Relaxed surfaces of La4O13Al4Si12Ge6 (Immm)

Miller indices refer to the conventional cell with roughly a = 7.7 Å, b = 3.8 Å, c = 84.1 Å. A slab's termination, or an adsorbate's site, needn't be the most stable one. Unless it was free, the lattice is the bulk crystal's, which may come from another functional.

A (001) slab (8 Al, 12 Ge, 8 La, 26 O and 24 Si atoms), relaxed in r2SCAN with the first 65 atoms held:
78
Lattice="3.843 0 0 0 7.6377 0 0 0 57.2603" pbc="T T F"
Si 1.922 1.935 13.419
Si 1.922 5.702 13.419
Si 1.922 0 14.754
Si 1.922 3.819 14.799
Ge 0 0 16.173
Ge 0 3.819 16.199
Si 0 1.907 17.605
Si 0 5.731 17.605
Si 1.922 1.912 18.953
Si 1.922 5.725 18.953
Ge 1.922 0 20.359
Ge 1.922 3.819 20.385
Si 0 0 21.759
Si 0 3.819 21.804
Si 0 1.884 23.139
Si 0 5.754 23.139
Ge 1.922 1.866 24.548
Ge 1.922 5.771 24.548
Si 1.922 3.819 25.881
Si 1.922 0 26.05
Si 0 3.819 27.195
Si 0 0 27.429
Ge 0 2.014 28.738
Ge 0 5.623 28.738
Si 1.922 2.602 30.062
Si 1.922 5.036 30.062
O 1.922 1.762 31.462
O 1.922 5.875 31.462
La 0 0 31.858
O 1.922 0 33.344
O 0 1.798 33.459
Al 1.922 1.995 33.463
Al 1.922 5.643 33.463
O 0 5.84 33.459
O 1.922 3.819 33.594
O 1.922 1.83 35.329
La 0 3.819 35.272
O 1.922 5.808 35.329
La 0 0 35.398
O 1.922 3.819 37.147
O 0 1.909 37.212
Al 1.922 1.925 37.211
O 0 5.729 37.212
Al 1.922 5.713 37.211
O 1.922 0 37.275
La 0 0 39.089
O 1.922 1.974 39.089
La 0 3.819 39.089
O 1.922 5.664 39.089
O 1.922 0 40.903
O 0 1.909 40.966
Al 1.922 1.925 40.967
O 1.922 3.819 41.031
O 0 5.729 40.966
Al 1.922 5.713 40.967
La 0 0 42.78
O 1.922 1.83 42.849
O 1.922 5.808 42.849
La 0 3.819 42.907
O 1.922 3.819 44.584
O 0 1.798 44.719
Al 1.922 1.995 44.715
Al 1.922 5.643 44.715
O 0 5.84 44.719
O 1.922 0 44.834
Ge 1.922 1.882 7.324
Si 1.922 0.654 9.403
Si 1.922 3.144 9.382
Si 0 0.052 10.585
Si 0 3.761 10.554
Ge 0 5.714 11.96
Ge 0 1.92 12.055
La 0 0 46.326
O 1.922 1.705 46.759
O 1.922 5.931 46.756
Si 1.922 2.615 48.109
Si 1.922 5.004 48.094
Ge 0 3.83 49.221

A (001) slab (8 Al, 12 Ge, 8 La, 26 O and 24 Si atoms), relaxed in r2SCAN with the first 65 atoms held:
78
Lattice="3.843 0 0 0 7.6377 0 0 0 57.2603" pbc="T T F"
Si 1.922 1.935 13.419
Si 1.922 5.702 13.419
Si 1.922 0 14.754
Si 1.922 3.819 14.799
Ge 0 0 16.173
Ge 0 3.819 16.199
Si 0 1.907 17.605
Si 0 5.731 17.605
Si 1.922 1.912 18.953
Si 1.922 5.725 18.953
Ge 1.922 0 20.359
Ge 1.922 3.819 20.385
Si 0 0 21.759
Si 0 3.819 21.804
Si 0 1.884 23.139
Si 0 5.754 23.139
Ge 1.922 1.866 24.548
Ge 1.922 5.771 24.548
Si 1.922 3.819 25.881
Si 1.922 0 26.05
Si 0 3.819 27.195
Si 0 0 27.429
Ge 0 2.014 28.738
Ge 0 5.623 28.738
Si 1.922 2.602 30.062
Si 1.922 5.036 30.062
O 1.922 1.762 31.462
O 1.922 5.875 31.462
La 0 0 31.858
O 1.922 0 33.344
O 0 1.798 33.459
Al 1.922 1.995 33.463
Al 1.922 5.643 33.463
O 0 5.84 33.459
O 1.922 3.819 33.594
O 1.922 1.83 35.329
La 0 3.819 35.272
O 1.922 5.808 35.329
La 0 0 35.398
O 1.922 3.819 37.147
O 0 1.909 37.212
Al 1.922 1.925 37.211
O 0 5.729 37.212
Al 1.922 5.713 37.211
O 1.922 0 37.275
La 0 0 39.089
O 1.922 1.974 39.089
La 0 3.819 39.089
O 1.922 5.664 39.089
O 1.922 0 40.903
O 0 1.909 40.966
Al 1.922 1.925 40.967
O 1.922 3.819 41.031
O 0 5.729 40.966
Al 1.922 5.713 40.967
La 0 0 42.78
O 1.922 1.83 42.849
O 1.922 5.808 42.849
La 0 3.819 42.907
O 1.922 3.819 44.584
O 0 1.798 44.719
Al 1.922 1.995 44.715
Al 1.922 5.643 44.715
O 0 5.84 44.719
O 1.922 0 44.834
Ge 1.922 1.875 7.323
Si 1.922 0.635 9.391
Si 1.922 3.156 9.367
Si 0 3.764 10.546
Si 0 0.044 10.579
Ge 0 5.711 11.961
Ge 0 1.918 12.053
La 0 0 46.328
O 1.922 1.696 46.758
O 1.922 5.941 46.758
Si 1.922 4.95 48.049
Si 1.922 2.657 48.073
Ge 0 3.836 49.321

A (001) slab (8 Al, 12 Ge, 8 La, 26 O and 24 Si atoms), relaxed in r2SCAN:
78
Lattice="3.843 0 0 0 7.6377 0 0 0 55.9117" pbc="T T F"
Si 0 1.89 7.808
Si 0 5.748 7.808
Ge 0 3.819 9.202
Ge 0 0 9.264
Si 1.922 3.819 10.61
Si 1.922 0 10.681
Si 1.922 1.94 11.992
Si 1.922 5.698 11.992
Ge 0 1.956 13.408
Ge 0 5.682 13.408
Si 0 0 14.738
Si 0 3.819 14.915
Si 1.922 0 16.055
Si 1.922 3.819 16.297
Ge 1.922 1.803 17.601
Ge 1.922 5.835 17.601
Si 0 1.215 18.93
Si 0 6.423 18.93
O 0 2.056 20.329
O 0 5.581 20.329
La 1.922 3.819 20.725
O 0 3.819 22.211
Al 0 1.824 22.33
O 1.922 2.021 22.326
O 1.922 5.617 22.326
Al 0 5.814 22.33
O 0 0 22.461
La 1.922 0 24.139
O 0 1.989 24.196
O 0 5.649 24.196
La 1.922 3.819 24.265
O 0 0 26.014
Al 0 1.894 26.078
O 1.922 1.91 26.079
O 0 3.819 26.142
Al 0 5.744 26.078
O 1.922 5.728 26.079
La 1.922 0 27.956
O 0 1.845 27.956
La 1.922 3.819 27.956
O 0 5.792 27.956
Al 0 1.894 29.834
O 1.922 1.91 29.833
O 0 3.819 29.77
Al 0 5.744 29.834
O 1.922 5.728 29.833
O 0 0 29.898
La 1.922 3.819 31.647
O 0 1.989 31.716
O 0 5.649 31.716
La 1.922 0 31.773
O 0 0 33.451
Al 0 1.824 33.581
O 1.922 2.021 33.586
O 1.922 5.617 33.586
Al 0 5.814 33.581
O 0 3.819 33.701
La 1.922 3.819 35.187
O 0 2.056 35.582
O 0 5.581 35.582
Si 0 1.215 36.982
Si 0 6.423 36.982
Ge 1.922 1.803 38.31
Ge 1.922 5.835 38.31
Si 1.922 3.819 39.615
Si 1.922 0 39.857
Si 0 3.819 40.997
Si 0 0 41.174
Ge 0 1.956 42.504
Ge 0 5.682 42.504
Si 1.922 1.94 43.92
Si 1.922 5.698 43.92
Si 1.922 0 45.23
Si 1.922 3.819 45.302
Ge 0 0 46.648
Ge 0 3.819 46.71
Si 0 1.89 48.104
Si 0 5.748 48.104

A (001) slab (8 Al, 12 Ge, 8 La, 26 O and 24 Si atoms), relaxed in r2SCAN with the first 59 atoms held:
78
Lattice="3.843 0 0 0 7.6377 0 0 0 55.9368" pbc="T T F"
Si 1.922 1.935 13.419
Si 1.922 5.702 13.419
Si 1.922 0 14.754
Si 1.922 3.819 14.799
Ge 0 0 16.173
Ge 0 3.819 16.199
Si 0 1.907 17.605
Si 0 5.731 17.605
Si 1.922 1.912 18.953
Si 1.922 5.725 18.953
Ge 1.922 0 20.359
Ge 1.922 3.819 20.385
Si 0 0 21.759
Si 0 3.819 21.804
Si 0 1.884 23.139
Si 0 5.754 23.139
Ge 1.922 1.866 24.548
Ge 1.922 5.771 24.548
Si 1.922 3.819 25.881
Si 1.922 0 26.05
Si 0 3.819 27.195
Si 0 0 27.429
Ge 0 2.014 28.738
Ge 0 5.623 28.738
Si 1.922 2.602 30.062
Si 1.922 5.036 30.062
O 1.922 1.762 31.462
O 1.922 5.875 31.462
La 0 0 31.858
O 1.922 0 33.344
O 0 1.798 33.459
Al 1.922 1.995 33.463
Al 1.922 5.643 33.463
O 0 5.84 33.459
O 1.922 3.819 33.594
O 1.922 1.83 35.329
La 0 3.819 35.272
O 1.922 5.808 35.329
La 0 0 35.398
O 1.922 3.819 37.147
O 0 1.909 37.212
Al 1.922 1.925 37.211
O 0 5.729 37.212
Al 1.922 5.713 37.211
O 1.922 0 37.275
La 0 0 39.089
O 1.922 1.974 39.089
La 0 3.819 39.089
O 1.922 5.664 39.089
O 1.922 0 40.903
O 0 1.909 40.966
Al 1.922 1.925 40.967
O 1.922 3.819 41.031
O 0 5.729 40.966
Al 1.922 5.713 40.967
La 0 0 42.78
O 1.922 1.83 42.849
O 1.922 5.808 42.849
La 0 3.819 42.907
Ge 1.922 1.899 7.604
Ge 1.922 5.739 7.604
Si 1.922 0 9.244
Si 1.922 3.819 9.22
Si 0 0 10.58
Si 0 3.819 10.554
Ge 0 1.921 12.014
Ge 0 5.716 12.014
O 1.922 3.819 44.568
O 0 1.792 44.726
Al 1.922 1.997 44.712
Al 1.922 5.641 44.712
O 0 5.846 44.726
O 1.922 0 44.855
La 0 0 46.333
O 1.922 1.808 46.713
O 1.922 5.83 46.713
Si 1.922 2.587 48.14
Si 1.922 5.051 48.14

A (001) slab (8 Al, 12 Ge, 8 La, 26 O and 24 Si atoms), relaxed in r2SCAN with the first 59 atoms held:
78
Lattice="3.843 0 0 0 7.6377 0 0 0 55.9368" pbc="T T F"
Si 1.922 1.935 13.419
Si 1.922 5.702 13.419
Si 1.922 0 14.754
Si 1.922 3.819 14.799
Ge 0 0 16.173
Ge 0 3.819 16.199
Si 0 1.907 17.605
Si 0 5.731 17.605
Si 1.922 1.912 18.953
Si 1.922 5.725 18.953
Ge 1.922 0 20.359
Ge 1.922 3.819 20.385
Si 0 0 21.759
Si 0 3.819 21.804
Si 0 1.884 23.139
Si 0 5.754 23.139
Ge 1.922 1.866 24.548
Ge 1.922 5.771 24.548
Si 1.922 3.819 25.881
Si 1.922 0 26.05
Si 0 3.819 27.195
Si 0 0 27.429
Ge 0 2.014 28.738
Ge 0 5.623 28.738
Si 1.922 2.602 30.062
Si 1.922 5.036 30.062
O 1.922 1.762 31.462
O 1.922 5.875 31.462
La 0 0 31.858
O 1.922 0 33.344
O 0 1.798 33.459
Al 1.922 1.995 33.463
Al 1.922 5.643 33.463
O 0 5.84 33.459
O 1.922 3.819 33.594
O 1.922 1.83 35.329
La 0 3.819 35.272
O 1.922 5.808 35.329
La 0 0 35.398
O 1.922 3.819 37.147
O 0 1.909 37.212
Al 1.922 1.925 37.211
O 0 5.729 37.212
Al 1.922 5.713 37.211
O 1.922 0 37.275
La 0 0 39.089
O 1.922 1.974 39.089
La 0 3.819 39.089
O 1.922 5.664 39.089
O 1.922 0 40.903
O 0 1.909 40.966
Al 1.922 1.925 40.967
O 1.922 3.819 41.031
O 0 5.729 40.966
Al 1.922 5.713 40.967
La 0 0 42.78
O 1.922 1.83 42.849
O 1.922 5.808 42.849
La 0 3.819 42.907
Ge 1.922 1.902 7.733
Ge 1.922 5.736 7.733
Si 1.922 3.819 9.229
Si 1.922 0 9.25
Si 0 0 10.583
Si 0 3.819 10.557
Ge 0 1.921 12.009
Ge 0 5.717 12.009
O 1.922 3.819 44.568
O 0 1.792 44.726
Al 1.922 1.997 44.71
Al 1.922 5.641 44.71
O 0 5.846 44.726
O 1.922 0 44.855
La 0 0 46.332
O 1.922 1.809 46.713
O 1.922 5.829 46.713
Si 1.922 2.587 48.14
Si 1.922 5.051 48.14

A (101) slab (16 Al, 24 Ge, 16 La, 52 O and 48 Si atoms), relaxed in r2SCAN with the first 68 atoms held:
156
Lattice="3.843 0 0 1.9215 41.7952 0 0 0 30.6801" pbc="T T F"
La 3.843 38.469 12.138
Si 1.922 16.405 12.219
Ge 3.843 15 12.33
O 1.922 36.423 12.325
La 3.843 34.944 12.461
O 3.843 8.105 12.859
Ge 1.922 10.841 12.86
Si 3.843 30.533 12.866
Si 1.922 29.16 12.992
O 1.922 6.12 13.076
O 3.843 4.26 13.279
Al 3.843 6.133 13.273
Si 3.843 24.886 13.384
O 1.922 2.393 13.53
Al 3.843 2.395 13.545
Ge 1.922 23.492 13.512
Si 3.843 9.577 13.567
O 3.843 0.529 13.766
Ge 3.843 19.324 13.894
Al 1.922 40.45 13.889
O 3.843 40.449 13.873
Si 1.922 17.911 14.024
O 1.922 38.567 13.966
O 3.843 36.702 14.105
O 1.922 34.71 14.252
Al 1.922 36.724 14.301
Si 3.843 13.851 14.396
Si 1.922 12.542 14.516
Ge 3.843 32.02 14.752
Ge 1.922 27.834 14.988
O 3.843 6.17 15.101
Si 3.843 26.432 15.133
Si 1.922 33.392 15.216
La 1.922 4.499 15.254
O 3.843 2.632 15.426
Si 1.922 22.267 15.544
La 1.922 0.698 15.603
Si 3.843 20.924 15.662
O 1.922 40.559 15.781
Si 3.843 9.799 15.99
La 3.843 38.692 15.952
Si 1.922 16.759 16.073
O 1.922 37.021 16.105
Ge 3.843 15.356 16.219
Ge 1.922 11.171 16.454
Si 3.843 30.649 16.69
Si 1.922 29.34 16.81
Al 3.843 6.467 16.905
O 3.843 8.481 16.954
O 1.922 6.489 17.101
O 3.843 4.624 17.24
Si 3.843 25.28 17.183
O 1.922 2.742 17.334
Al 3.843 2.741 17.318
Ge 1.922 23.867 17.312
O 3.843 0.866 17.441
Si 1.922 33.614 17.64
Ge 3.843 19.698 17.695
Al 1.922 40.796 17.661
O 3.843 40.798 17.677
Si 1.922 18.305 17.823
Al 1.922 37.058 17.934
O 1.922 38.93 17.928
O 3.843 37.071 18.13
Si 3.843 14.031 18.215
Si 1.922 12.658 18.341
Ge 3.843 32.35 18.346
O 1.922 35.086 18.348
O 3.843 1.48 7.843
La 1.922 0.218 8.132
O 1.922 39.801 8.15
Si 3.843 20.425 8.167
Si 1.922 16.133 8.253
La 3.843 38.126 8.425
O 1.922 36.666 8.505
Ge 1.922 10.611 8.636
Si 1.922 21.593 8.657
Si 1.922 27.569 8.84
Si 3.843 9.317 8.973
Ge 3.843 15.007 9.023
O 3.843 7.74 9.237
Si 3.843 25.183 9.338
Si 3.843 28.844 9.307
O 1.922 5.876 9.521
Ge 1.922 23.751 9.511
Al 3.843 2.087 9.623
Al 3.843 5.683 9.551
O 3.843 3.937 9.696
O 1.922 1.967 9.809
O 3.843 0.155 9.988
Ge 3.843 18.959 10.06
Al 1.922 40.139 10.068
O 3.843 40.071 10.071
Si 1.922 17.557 10.154
Si 1.922 32.356 10.332
Al 1.922 36.545 10.293
Ge 3.843 30.995 10.422
O 3.843 36.291 10.494
O 1.922 38.306 10.46
Si 3.843 13.259 10.594
Si 1.922 11.915 10.691
La 1.922 7.575 11.197
O 1.922 33.677 11.226
O 3.843 6.12 11.316
Ge 1.922 27.505 11.32
La 1.922 3.921 11.419
Si 1.922 22.013 11.539
Si 3.843 26.117 11.451
O 3.843 2.192 11.653
La 1.922 0.357 11.805
Si 3.843 20.618 11.793
O 1.922 40.323 12.003
La 1.922 8.316 18.69
O 3.843 6.72 18.872
Ge 1.922 28.167 18.917
La 1.922 4.708 18.966
Si 3.843 26.73 19.065
O 3.843 2.904 19.211
La 1.922 0.971 19.439
Si 1.922 22.694 19.406
Si 3.843 21.355 19.511
O 1.922 41.021 19.508
La 3.843 39.205 19.76
Si 1.922 17.107 19.863
O 1.922 37.104 19.894
Ge 3.843 15.673 19.985
La 3.843 35.614 20.013
O 3.843 8.722 20.407
Ge 1.922 11.416 20.498
Si 3.843 31.275 20.514
Si 1.922 29.93 20.627
O 1.922 6.783 20.653
Al 3.843 6.845 20.775
O 3.843 4.885 20.934
Al 3.843 2.986 21.007
Ge 3.843 19.569 21.044
O 3.843 1.221 21.235
Si 3.843 10.174 21.228
Ge 1.922 24.296 21.169
Si 3.843 25.655 21.22
O 1.922 3.251 21.336
Al 1.922 41.16 21.335
O 3.843 41.16 21.316
O 1.922 39.302 21.528
Si 1.922 13.508 21.606
O 3.843 37.351 21.685
Al 1.922 37.536 21.662
Si 1.922 18.436 21.824
O 1.922 35.502 21.982
Si 3.843 14.672 22.217
Ge 1.922 28.198 22.211
Si 1.922 33.911 22.202
Ge 3.843 32.63 22.533
La 1.922 5.407 22.569
O 3.843 6.688 22.642
Si 3.843 27.136 23.058

A (101) slab (16 Al, 24 Ge, 16 La, 52 O and 48 Si atoms), relaxed in r2SCAN with the first 68 atoms held:
156
Lattice="3.843 0 0 1.9215 41.7952 0 0 0 30.6801" pbc="T T F"
La 3.843 38.469 12.138
Si 1.922 16.405 12.219
Ge 3.843 15 12.33
O 1.922 36.423 12.325
La 3.843 34.944 12.461
O 3.843 8.105 12.859
Ge 1.922 10.841 12.86
Si 3.843 30.533 12.866
Si 1.922 29.16 12.992
O 1.922 6.12 13.076
O 3.843 4.26 13.279
Al 3.843 6.133 13.273
Si 3.843 24.886 13.384
O 1.922 2.393 13.53
Al 3.843 2.395 13.545
Ge 1.922 23.492 13.512
Si 3.843 9.577 13.567
O 3.843 0.529 13.766
Ge 3.843 19.324 13.894
Al 1.922 40.45 13.889
O 3.843 40.449 13.873
Si 1.922 17.911 14.024
O 1.922 38.567 13.966
O 3.843 36.702 14.105
O 1.922 34.71 14.252
Al 1.922 36.724 14.301
Si 3.843 13.851 14.396
Si 1.922 12.542 14.516
Ge 3.843 32.02 14.752
Ge 1.922 27.834 14.988
O 3.843 6.17 15.101
Si 3.843 26.432 15.133
Si 1.922 33.392 15.216
La 1.922 4.499 15.254
O 3.843 2.632 15.426
Si 1.922 22.267 15.544
La 1.922 0.698 15.603
Si 3.843 20.924 15.662
O 1.922 40.559 15.781
Si 3.843 9.799 15.99
La 3.843 38.692 15.952
Si 1.922 16.759 16.073
O 1.922 37.021 16.105
Ge 3.843 15.356 16.219
Ge 1.922 11.171 16.454
Si 3.843 30.649 16.69
Si 1.922 29.34 16.81
Al 3.843 6.467 16.905
O 3.843 8.481 16.954
O 1.922 6.489 17.101
O 3.843 4.624 17.24
Si 3.843 25.28 17.183
O 1.922 2.742 17.334
Al 3.843 2.741 17.318
Ge 1.922 23.867 17.312
O 3.843 0.866 17.441
Si 1.922 33.614 17.64
Ge 3.843 19.698 17.695
Al 1.922 40.796 17.661
O 3.843 40.798 17.677
Si 1.922 18.305 17.823
Al 1.922 37.058 17.934
O 1.922 38.93 17.928
O 3.843 37.071 18.13
Si 3.843 14.031 18.215
Si 1.922 12.658 18.341
Ge 3.843 32.35 18.346
O 1.922 35.086 18.348
O 3.843 1.479 7.843
La 1.922 0.217 8.132
Si 3.843 20.394 8.138
O 1.922 39.801 8.15
Si 1.922 16.13 8.249
La 3.843 38.125 8.426
O 1.922 36.665 8.506
Ge 1.922 10.602 8.641
Si 1.922 21.56 8.626
Si 1.922 27.631 8.824
Si 3.843 9.31 8.976
Ge 3.843 15.004 9.021
O 3.843 7.731 9.227
Si 3.843 28.907 9.25
Si 3.843 25.125 9.351
Al 3.843 5.682 9.549
O 1.922 5.873 9.522
Ge 1.922 23.705 9.519
Al 3.843 2.086 9.622
O 3.843 3.936 9.695
O 1.922 1.966 9.809
O 3.843 0.155 9.989
Si 1.922 17.549 10.15
Ge 3.843 18.955 10.053
Al 1.922 40.138 10.068
O 3.843 40.071 10.071
Si 1.922 32.378 10.317
Al 1.922 36.543 10.294
Ge 3.843 31.019 10.428
O 3.843 36.292 10.494
O 1.922 38.305 10.46
Si 3.843 13.258 10.594
Si 1.922 11.912 10.691
La 1.922 7.573 11.195
O 1.922 33.698 11.212
O 3.843 6.121 11.315
Ge 1.922 27.506 11.308
La 1.922 3.92 11.418
Si 3.843 26.11 11.442
Si 1.922 22.003 11.552
O 3.843 2.192 11.653
La 1.922 0.356 11.805
Si 3.843 20.608 11.792
O 1.922 40.323 12.003
La 1.922 8.316 18.688
O 3.843 6.722 18.872
Ge 1.922 28.165 18.916
La 1.922 4.708 18.966
Si 3.843 26.728 19.068
O 3.843 2.905 19.211
La 1.922 0.971 19.439
Si 1.922 22.692 19.41
Si 3.843 21.353 19.508
O 1.922 41.022 19.508
La 3.843 39.205 19.761
Si 1.922 17.11 19.866
O 1.922 37.103 19.894
Ge 3.843 15.665 19.993
La 3.843 35.616 20.012
O 3.843 8.73 20.403
Ge 1.922 11.429 20.506
Si 3.843 31.276 20.513
Si 1.922 29.93 20.625
O 1.922 6.788 20.652
Al 3.843 6.85 20.774
O 3.843 4.888 20.935
Al 3.843 2.988 21.008
Ge 3.843 19.566 21.043
O 3.843 1.223 21.235
Si 3.843 10.178 21.232
Ge 1.922 24.261 21.201
Si 3.843 25.633 21.208
O 1.922 3.254 21.338
Al 1.922 41.16 21.335
O 3.843 41.161 21.316
O 1.922 39.303 21.528
Si 1.922 13.522 21.62
O 3.843 37.354 21.682
Al 1.922 37.536 21.663
Si 1.922 18.432 21.83
O 1.922 35.513 21.994
Si 3.843 14.69 22.236
Ge 1.922 28.195 22.206
Si 1.922 33.921 22.203
Ge 3.843 32.64 22.527
La 1.922 5.412 22.568
O 3.843 6.695 22.64
Si 3.843 27.124 23.039

A (103) slab (16 Al, 24 Ge, 16 La, 52 O and 48 Si atoms), relaxed in r2SCAN with the first 68 atoms held:
156
Lattice="3.843 0 0 1.9215 43.1683 0 0 0 30.227" pbc="T T F"
Ge 3.843 21.099 12.132
Al 1.922 42.882 12.093
O 3.843 42.879 12.078
Si 3.843 11.054 12.198
Si 3.843 28.303 12.156
La 1.922 5.708 12.408
Ge 1.922 12.486 12.413
Si 1.922 19.749 12.503
O 1.922 41.042 12.501
Si 3.843 32.94 12.833
O 3.843 3.899 12.905
O 3.843 39.231 12.967
Si 1.922 24.261 13.239
Si 1.922 31.61 13.199
Al 1.922 39.287 13.155
La 1.922 2.027 13.421
O 3.843 9.926 13.379
O 1.922 37.296 13.462
Si 3.843 15.612 13.642
Si 3.843 22.962 13.603
Al 3.843 7.935 13.686
O 3.843 0.155 13.936
O 1.922 7.992 13.875
Si 1.922 14.283 14.008
O 3.843 6.18 14.341
Si 3.843 27.473 14.338
Ge 3.843 34.736 14.428
La 3.843 41.515 14.434
Si 1.922 36.169 14.644
Al 3.843 4.341 14.748
Si 1.922 18.919 14.686
Ge 1.922 26.123 14.71
O 1.922 4.344 14.764
O 1.922 39.897 14.879
Ge 3.843 17.555 15.043
O 3.843 2.517 15.2
La 1.922 10.012 15.184
Ge 1.922 30.658 15.398
O 3.843 8.58 15.578
Al 3.843 0.719 15.745
O 1.922 0.724 15.76
Ge 3.843 22.088 15.821
Si 3.843 29.303 15.788
La 1.922 6.599 16.123
Si 1.922 20.719 16.197
Ge 1.922 13.555 16.298
O 1.922 42.098 16.337
O 3.843 4.79 16.621
Si 3.843 33.728 16.577
Al 1.922 40.255 16.672
O 3.843 10.862 16.778
Si 1.922 25.276 16.927
Si 1.922 32.461 16.926
O 3.843 40.303 16.863
Si 1.922 36.814 16.99
La 1.922 3.04 17.103
Si 3.843 12.435 17.216
O 1.922 8.946 17.342
Si 3.843 16.789 17.279
Si 3.843 23.974 17.279
O 1.922 38.388 17.428
Al 3.843 8.994 17.533
O 3.843 1.291 17.584
Si 1.922 15.522 17.628
O 3.843 7.151 17.869
Ge 3.843 35.694 17.908
Si 3.843 28.53 18.008
La 3.843 42.65 18.082
Ge 1.922 28.347 7.472
O 3.843 6.778 7.975
O 3.843 0.448 8.057
La 1.922 8.178 8.052
Al 1.922 41.873 8.526
O 3.843 41.856 8.535
Ge 1.922 11.353 8.621
Si 3.843 31.297 8.619
Si 1.922 18.505 8.73
Si 3.843 27.613 8.673
O 1.922 40.09 8.93
La 1.922 4.605 8.976
O 3.843 3.14 9.144
Ge 3.843 19.845 9.078
La 1.922 0.946 9.315
Si 1.922 30.078 9.269
Si 1.922 23.306 9.391
O 3.843 8.822 9.542
O 3.843 37.998 9.472
Al 1.922 38.479 9.463
Si 3.843 22.084 9.833
Si 3.843 10.477 9.876
O 1.922 6.952 9.977
Si 1.922 13.282 10.025
Si 3.843 14.551 10.129
Al 3.843 7.082 10.258
Ge 3.843 33.006 10.294
Si 1.922 34.309 10.321
O 1.922 42.347 10.314
O 3.843 5.264 10.511
Si 3.843 26.47 10.691
La 3.843 40.735 10.73
O 1.922 35.82 10.778
Si 1.922 17.897 11.007
Ge 1.922 25.095 10.961
Al 3.843 3.32 11.092
O 1.922 3.486 11.051
O 1.922 38.608 11.244
Ge 3.843 16.529 11.425
O 3.843 1.583 11.615
Ge 1.922 29.659 11.68
La 3.843 37.153 11.765
O 3.843 7.361 11.993
Al 3.843 5.373 18.443
Ge 1.922 27.166 18.408
O 1.922 5.292 18.456
Si 1.922 20.024 18.453
O 1.922 40.646 18.647
Ge 3.843 18.645 18.813
O 3.843 3.535 18.95
La 3.843 39.232 18.999
O 3.843 9.413 19.245
Ge 1.922 31.708 19.181
O 1.922 1.714 19.44
Al 3.843 1.738 19.449
Si 3.843 12.95 19.615
Ge 3.843 23.195 19.567
Si 3.843 30.341 19.569
La 1.922 7.985 19.836
Ge 1.922 14.426 19.783
O 1.922 43.067 19.762
Si 1.922 21.837 19.947
Si 3.843 34.978 20.281
O 3.843 41.286 20.338
O 3.843 5.677 20.365
Si 1.922 33.691 20.506
Al 1.922 41.341 20.523
La 1.922 4.01 20.65
O 3.843 11.856 20.744
Si 1.922 26.254 20.719
Al 3.843 10.053 20.936
O 1.922 39.377 20.918
O 1.922 9.932 21.082
Si 3.843 17.525 21.08
Si 3.843 25.022 21.072
O 3.843 2.253 21.31
Si 1.922 16.255 21.26
Si 1.922 37.856 21.433
O 3.843 8.187 21.528
Ge 1.922 28.476 21.532
La 1.922 0.297 21.673
Ge 3.843 19.75 21.826
Al 3.843 6.526 21.925
Si 3.843 29.817 21.876
Ge 3.843 36.672 22.017
O 1.922 42.209 22.145
O 1.922 6.045 22.204
Si 1.922 21.067 22.174
